Relaxed structures: Pbcn BiVO4(010) on Pnma GeS(001)

3 cells of BiVO4(010) on 2 of GeS(001), with [10-1] along [010]; the film is strained by +0.6% and −4.7% in the plane and +1.6% along its normal. The learned potential PET-MAD placed the film on the substrate, for up to three pairs of terminations. DFT then relaxed up to 6 Å on each side of the interface, with the rest of the substrate held and the rest of the film rigid, and the same atoms of each slab alone.

The interface (24 Bi, 40 Ge, 96 O, 40 S and 24 V atoms), relaxed in r2SCAN+rVV10:
224
Lattice="-7.2042 0 0 -3.6021 -10.5188 0 0 0 60.48" pbc="T T F"
Ge -8.098 -10.05 6.734
Ge -4.496 -10.05 6.734
S -9.899 -9.042 8.004
S -6.296 -9.042 8.004
S -4.5 -1.595 8.018
S -0.897 -1.595 8.018
Ge -6.305 -6.6 8.493
Ge -2.703 -6.6 8.493
Ge -6.301 -1.268 9.613
Ge -2.699 -1.268 9.613
S -8.106 -6.887 10.071
S -4.504 -6.887 10.071
S -6.302 -3.631 10.196
S -2.7 -3.631 10.196
Ge -8.098 -9.257 10.801
Ge -4.496 -9.257 10.801
Ge -8.101 -3.939 11.789
Ge -4.499 -3.939 11.789
S -9.898 -8.911 12.387
S -6.296 -8.911 12.387
S -4.503 -1.595 12.496
S -0.9 -1.595 12.496
Ge -6.304 -6.559 13.045
Ge -2.702 -6.559 13.045
Ge -6.304 -1.299 14.091
Ge -2.702 -1.299 14.091
S -8.105 -6.854 14.64
S -4.503 -6.854 14.64
S -6.304 -3.664 14.701
S -2.702 -3.664 14.701
Ge -8.105 -9.219 15.249
Ge -4.503 -9.219 15.249
Ge -8.105 -3.96 16.296
Ge -4.503 -3.96 16.296
S -9.906 -8.924 16.844
S -6.304 -8.924 16.844
S -4.503 -1.595 16.905
S -0.9 -1.595 16.905
Ge -6.304 -6.559 17.454
Ge -2.702 -6.559 17.454
Ge -6.304 -1.299 18.5
Ge -2.702 -1.299 18.5
S -8.105 -6.854 19.049
S -4.503 -6.854 19.049
S -6.304 -3.664 19.11
S -2.702 -3.664 19.11
Ge -8.105 -9.219 19.659
Ge -4.503 -9.219 19.659
Ge -8.105 -3.96 20.705
Ge -4.503 -3.96 20.705
S -9.906 -8.924 21.254
S -6.304 -8.924 21.254
S -4.503 -1.595 21.315
S -0.9 -1.595 21.315
Ge -6.304 -6.559 21.863
Ge -2.702 -6.559 21.863
Ge -6.304 -1.299 22.91
Ge -2.702 -1.299 22.91
S -8.104 -6.864 23.45
S -4.504 -6.864 23.455
S -6.309 -3.652 23.548
S -2.699 -3.65 23.531
Ge -8.109 -9.21 24.154
Ge -4.502 -9.205 24.171
Ge -8.111 -3.995 25.113
Ge -4.5 -3.992 25.119
S -9.896 -8.895 25.762
S -6.317 -8.906 25.765
S -4.488 -1.58 25.784
S -0.909 -1.595 25.826
Ge -6.314 -6.55 26.303
Ge -2.699 -6.527 26.3
Ge -6.281 -1.373 27.4
Ge -2.718 -1.37 27.406
S -6.278 -3.826 27.62
S -2.732 -3.84 27.732
S -4.503 -6.877 27.9
S -8.115 -6.822 27.942
Ge -8.079 -4.689 29.013
Ge -4.548 -4.742 28.983
O -10.372 -10.057 30.946
O -5.838 -9.508 30.944
O -6.852 -6.547 30.933
O -2.311 -6.057 30.936
O -5.681 -2.394 30.871
O -3.017 -2.912 30.95
Bi -4.572 -6.374 31.825
Bi -8.153 -9.912 31.868
V -4.527 -9.853 31.894
V -8.185 -6.366 31.911
Bi -8.096 -2.88 31.875
V -4.435 -2.814 31.863
O -4.857 -4.347 32.677
O -8.484 -7.893 32.757
O -1.263 -0.852 32.773
O -4.246 -8.43 32.92
O -7.881 -4.92 32.901
O -4.229 -1.409 32.929
O -2.352 -3.138 33.644
O -9.549 -10.157 33.661
O -6.708 -9.626 33.693
O -5.984 -6.637 33.653
O -3.092 -6.117 33.668
O -6.668 -2.625 33.716
V -6.287 -8.136 34.528
V -2.655 -4.639 34.514
V -6.254 -1.131 34.544
Bi -9.961 -8.145 34.696
Bi -6.316 -4.639 34.724
Bi -2.692 -1.118 34.699
O -3.943 -4.316 35.539
O -4.997 -8.42 35.586
O -7.557 -7.811 35.565
O -8.575 -4.922 35.578
O -4.974 -1.411 35.603
O -0.334 -0.801 35.571
O -6.564 -10.354 36.957
O -9.581 -9.397 36.955
O -2.962 -6.848 36.957
O -5.979 -5.891 36.955
O -6.564 -3.341 36.957
O -2.377 -2.385 36.955
Bi -6.271 -8.124 37.826
Bi -2.669 -4.618 37.826
Bi -6.271 -1.112 37.826
V -9.872 -8.124 38.031
V -6.27 -4.618 38.031
V -2.668 -1.112 38.031
O -4.178 -8.419 38.873
O -8.367 -7.818 38.876
O -7.78 -4.913 38.873
O -4.765 -4.312 38.876
O -4.178 -1.407 38.873
O -1.163 -0.806 38.876
O -9.576 -10.175 39.721
O -6.564 -9.567 39.721
O -5.974 -6.669 39.721
O -2.962 -6.061 39.721
O -2.372 -3.163 39.721
O -6.564 -2.555 39.721
V -8.07 -9.873 40.564
V -4.468 -6.367 40.564
V -8.07 -2.861 40.564
Bi -4.471 -9.873 40.769
Bi -8.073 -6.367 40.769
Bi -4.471 -2.86 40.769
O -8.358 -8.599 41.64
O -4.182 -7.645 41.636
O -4.756 -5.093 41.64
O -7.784 -4.138 41.636
O -1.154 -1.586 41.64
O -4.182 -0.632 41.636
O -10.399 -10.181 43.021
O -5.743 -9.565 43.016
O -6.797 -6.675 43.021
O -2.141 -6.059 43.016
O -3.195 -3.168 43.021
O -5.743 -2.553 43.016
Bi -8.076 -9.873 43.876
Bi -4.474 -6.366 43.876
Bi -8.076 -2.86 43.876
V -4.472 -9.873 44.078
V -8.074 -6.367 44.078
V -4.472 -2.86 44.078
O -4.162 -8.388 44.96
O -8.384 -7.855 44.954
O -7.764 -4.882 44.96
O -4.782 -4.349 44.954
O -4.162 -1.376 44.96
O -1.18 -0.842 44.954
O -9.563 -10.143 45.748
O -6.581 -9.604 45.746
O -5.961 -6.637 45.748
O -2.979 -6.098 45.746
O -2.359 -3.131 45.748
O -6.581 -2.592 45.746
V -6.27 -8.121 46.63
V -2.668 -4.615 46.63
V -6.27 -1.109 46.63
Bi -9.874 -8.121 46.826
Bi -6.272 -4.614 46.826
Bi -2.67 -1.108 46.826
O -4.995 -8.423 47.69
O -7.546 -7.819 47.688
O -8.597 -4.917 47.69
O -3.944 -4.312 47.688
O -4.995 -1.411 47.69
O -0.342 -0.806 47.688
O -6.574 -10.368 49.078
O -9.569 -9.386 49.074
O -2.972 -6.862 49.078
O -5.967 -5.88 49.074
O -6.574 -3.355 49.078
O -2.365 -2.373 49.074
Bi -6.272 -8.123 49.947
Bi -2.67 -4.617 49.947
Bi -6.272 -1.111 49.947
V -9.874 -8.126 50.142
V -6.272 -4.62 50.142
V -2.67 -1.113 50.142
O -4.21 -8.46 50.943
O -8.338 -7.784 50.945
O -7.812 -4.953 50.943
O -4.736 -4.278 50.945
O -4.21 -1.447 50.943
O -1.133 -0.772 50.945
O -9.6 -10.146 51.824
O -6.547 -9.599 51.833
O -5.998 -6.639 51.824
O -2.945 -6.092 51.833
O -2.396 -3.133 51.824
O -6.547 -2.586 51.833
V -8.076 -9.873 52.732
V -4.474 -6.367 52.732
V -8.076 -2.861 52.732
Bi -4.473 -9.875 52.757
Bi -8.075 -6.369 52.757
Bi -4.473 -2.863 52.757
O -8.319 -8.559 53.714
O -4.235 -7.677 53.717
O -4.717 -5.053 53.714
O -7.837 -4.171 53.717
O -1.115 -1.547 53.714
O -4.235 -0.664 53.717

The strained slab of Pbcn BiVO4(010) alone (24 Bi, 96 O and 24 V atoms), relaxed in r2SCAN+rVV10:
144
Lattice="-7.2042 0 0 -3.6021 -10.5188 0 0 0 35.84" pbc="T T F"
O -5.805 -9.479 6.541
O -2.207 -5.975 6.542
O -5.798 -2.464 6.538
O -10.354 -10.024 6.562
O -6.755 -6.516 6.562
O -3.144 -3.01 6.563
Bi -8.179 -9.92 7.48
V -4.525 -9.862 7.5
V -8.129 -6.356 7.5
Bi -4.577 -6.413 7.48
Bi -8.178 -2.907 7.481
V -4.521 -2.849 7.499
O -8.502 -7.899 8.328
O -4.9 -4.392 8.325
O -1.298 -0.886 8.327
O -4.269 -8.436 8.546
O -7.873 -4.931 8.547
O -4.268 -1.424 8.547
O -9.578 -10.163 9.255
O -6.714 -9.641 9.307
O -5.976 -6.656 9.255
O -3.114 -6.135 9.307
O -2.374 -3.15 9.255
O -6.713 -2.628 9.308
V -6.275 -8.156 10.137
V -2.672 -4.65 10.137
V -6.275 -1.143 10.138
Bi -9.943 -8.15 10.307
Bi -6.34 -4.644 10.307
Bi -2.738 -1.138 10.308
O -4.993 -8.433 11.201
O -7.555 -7.817 11.16
O -8.595 -4.928 11.201
O -3.952 -4.311 11.159
O -4.992 -1.421 11.202
O -0.35 -0.805 11.161
O -6.58 -10.356 12.564
O -9.597 -9.399 12.562
O -2.978 -6.849 12.564
O -5.995 -5.893 12.562
O -6.58 -3.343 12.564
O -2.393 -2.386 12.562
Bi -6.288 -8.126 13.432
Bi -2.686 -4.62 13.432
Bi -6.288 -1.113 13.432
V -9.889 -8.126 13.638
V -6.287 -4.62 13.638
V -2.685 -1.113 13.638
O -4.195 -8.421 14.48
O -8.384 -7.82 14.483
O -7.797 -4.915 14.48
O -4.782 -4.314 14.483
O -4.195 -1.409 14.48
O -1.18 -0.807 14.483
O -9.593 -10.177 15.327
O -6.581 -9.569 15.328
O -5.991 -6.671 15.327
O -2.979 -6.063 15.328
O -2.389 -3.164 15.327
O -6.581 -2.556 15.328
V -8.087 -9.875 16.171
V -4.485 -6.369 16.171
V -8.087 -2.863 16.171
Bi -4.488 -9.874 16.375
Bi -8.09 -6.368 16.375
Bi -4.488 -2.862 16.375
O -8.375 -8.6 17.247
O -4.199 -7.646 17.243
O -4.773 -5.094 17.247
O -7.801 -4.14 17.243
O -1.171 -1.588 17.247
O -4.199 -0.634 17.243
O -10.416 -10.183 18.628
O -5.76 -9.567 18.622
O -6.814 -6.676 18.628
O -2.158 -6.061 18.622
O -3.212 -3.17 18.628
O -5.76 -2.554 18.622
Bi -8.093 -9.874 19.483
Bi -4.491 -6.368 19.483
Bi -8.093 -2.862 19.483
V -4.488 -9.874 19.685
V -8.091 -6.368 19.685
V -4.488 -2.862 19.685
O -4.179 -8.39 20.566
O -8.401 -7.857 20.561
O -7.781 -4.884 20.566
O -4.799 -4.35 20.561
O -4.179 -1.377 20.566
O -1.197 -0.844 20.561
O -9.58 -10.145 21.354
O -6.598 -9.606 21.353
O -5.978 -6.639 21.354
O -2.996 -6.1 21.353
O -2.376 -3.132 21.354
O -6.598 -2.594 21.353
V -6.287 -8.123 22.237
V -2.685 -4.617 22.237
V -6.287 -1.111 22.237
Bi -9.891 -8.122 22.432
Bi -6.289 -4.616 22.432
Bi -2.687 -1.11 22.432
O -5.012 -8.425 23.297
O -7.563 -7.82 23.294
O -8.614 -4.919 23.297
O -3.961 -4.314 23.294
O -5.012 -1.413 23.297
O -0.359 -0.808 23.294
O -6.591 -10.37 24.684
O -9.586 -9.387 24.681
O -2.989 -6.863 24.684
O -5.984 -5.881 24.681
O -6.591 -3.357 24.684
O -2.382 -2.375 24.681
Bi -6.288 -8.125 25.553
Bi -2.686 -4.619 25.553
Bi -6.288 -1.113 25.553
V -9.891 -8.127 25.748
V -6.289 -4.621 25.748
V -2.687 -1.115 25.748
O -4.227 -8.461 26.55
O -7.829 -4.955 26.55
O -4.227 -1.449 26.55
O -8.354 -7.786 26.551
O -4.752 -4.28 26.551
O -1.15 -0.774 26.551
O -9.617 -10.147 27.431
O -6.564 -9.6 27.439
O -6.015 -6.641 27.431
O -2.962 -6.094 27.439
O -2.413 -3.135 27.431
O -6.564 -2.588 27.439
V -8.093 -9.875 28.338
V -4.491 -6.369 28.338
V -8.093 -2.863 28.338
Bi -4.49 -9.877 28.364
Bi -8.092 -6.371 28.364
Bi -4.49 -2.865 28.364
O -8.336 -8.561 29.321
O -4.252 -7.679 29.324
O -4.734 -5.055 29.321
O -7.854 -4.172 29.324
O -1.132 -1.548 29.321
O -4.252 -0.666 29.324
